Relaxed structures from a DFT study of gaseous AlCl3(OH2); name: aquatrichloroaluminium

They can include metastable forms and fragments. An ion may have rearranged or come apart. Learned potentials proposed many of the starting structures.

The neutral form of AlCl3(OH2) (1 Al, 3 Cl, 2 H and 1 O atoms, singlet), relaxed in ωB97X-D3(BJ):
7
pbc="F F F"
Al -0.67 -0.219 -0.372
Cl 0.352 -1.655 -1.531
Cl -1.658 1.301 -1.41
Cl -1.551 -0.869 1.43
O 0.904 0.626 0.413
H 0.897 0.582 1.379
H 1.727 0.234 0.09

The cation of AlCl3(OH2) (1 Al, 3 Cl, 2 H and 1 O atoms, charge +1, doublet), relaxed in ωB97X-D3(BJ):
7
pbc="F F F"
Al -0.494 -0.425 -0.311
Cl 0.137 -1.839 -1.633
Cl -2.004 1.097 -0.565
Cl -1.751 -0.65 1.43
O 1.055 0.447 0.259
H 1.125 1.172 0.898
H 1.932 0.199 -0.076

The anion of AlCl3(OH2) (1 Al, 3 Cl, 2 H and 1 O atoms, charge -1, doublet), relaxed in ωB97X-D3(BJ):
7
pbc="F F F"
Al -0.398 0.037 -0.416
Cl 0.839 -1.186 -1.704
Cl -1.518 1.444 -1.646
Cl -1.785 -1.276 0.598
O 0.557 0.941 0.716
H 1.806 -1.85 1.84
H 0.499 1.891 0.612
